Relaxed surfaces of LaPt2Si (Cmcm)

Miller indices refer to the conventional cell with roughly a = 4.2 Å, b = 18.1 Å, c = 4.2 Å. A slab's termination, or an adsorbate's site, needn't be the most stable one. Unless it was free, the lattice is the bulk crystal's, which may come from another functional.

A (010) slab (2 La, 4 Pt and 2 Si atoms), relaxed in RPBE:
8
Lattice="4.2075 0 0 0 4.2439 0 0 0 23.0528" pbc="T T F"
Pt 0 1.061 7.923
La 2.104 3.183 8.787
Si 0 1.061 10.269
Pt 2.104 1.061 11.535
Pt 0 3.183 11.518
Si 2.104 3.183 12.784
La 0 1.061 14.265
Pt 2.104 3.183 15.13

A (010) slab with C added as an adsorbate (1 C, 4 La, 8 Pt and 4 Si atoms), relaxed in RPBE with the first 10 atoms held:
17
Lattice="4.2075 4.2439 0 -4.2075 4.2439 0 0 0 23.0528" pbc="T T F"
Pt 0 1.061 6.673
Pt 0 5.305 6.673
La -2.104 3.183 7.537
La 2.104 3.183 7.537
Si 0 1.061 9.019
Si 0 5.305 9.019
Pt 0 3.183 10.268
Pt -2.104 5.305 10.285
Pt 2.104 5.305 10.285
Pt 0 7.427 10.268
Si -2.095 3.183 11.6
Si 2.095 3.183 11.6
La 0 1.218 13.038
La 0 5.147 13.038
Pt -2.409 3.183 13.97
Pt 2.409 3.183 13.97
C 0 7.426 14.736

A (010) slab with CH3 added as an adsorbate (1 C, 3 H, 4 La, 8 Pt and 4 Si atoms), relaxed in RPBE with the first 10 atoms held:
20
Lattice="4.2075 4.2439 0 -4.2075 4.2439 0 0 0 23.0528" pbc="T T F"
Pt 0 1.061 6.673
Pt 0 5.305 6.673
La -2.104 3.183 7.537
La 2.104 3.183 7.537
Si 0 1.061 9.019
Si 0 5.305 9.019
Pt 0 3.183 10.268
Pt -2.104 5.305 10.285
Pt 2.104 5.305 10.285
Pt 0 7.427 10.268
Si -2.102 3.182 11.508
Si 2.104 3.183 11.602
La 0.007 1.056 12.977
La 0.009 5.296 12.977
Pt -2.106 3.191 13.863
Pt 2.108 3.188 14.054
C 2.151 3.169 16.164
H -1.336 6.672 16.541
H 1.161 2.918 16.574
H 2.44 4.155 16.561
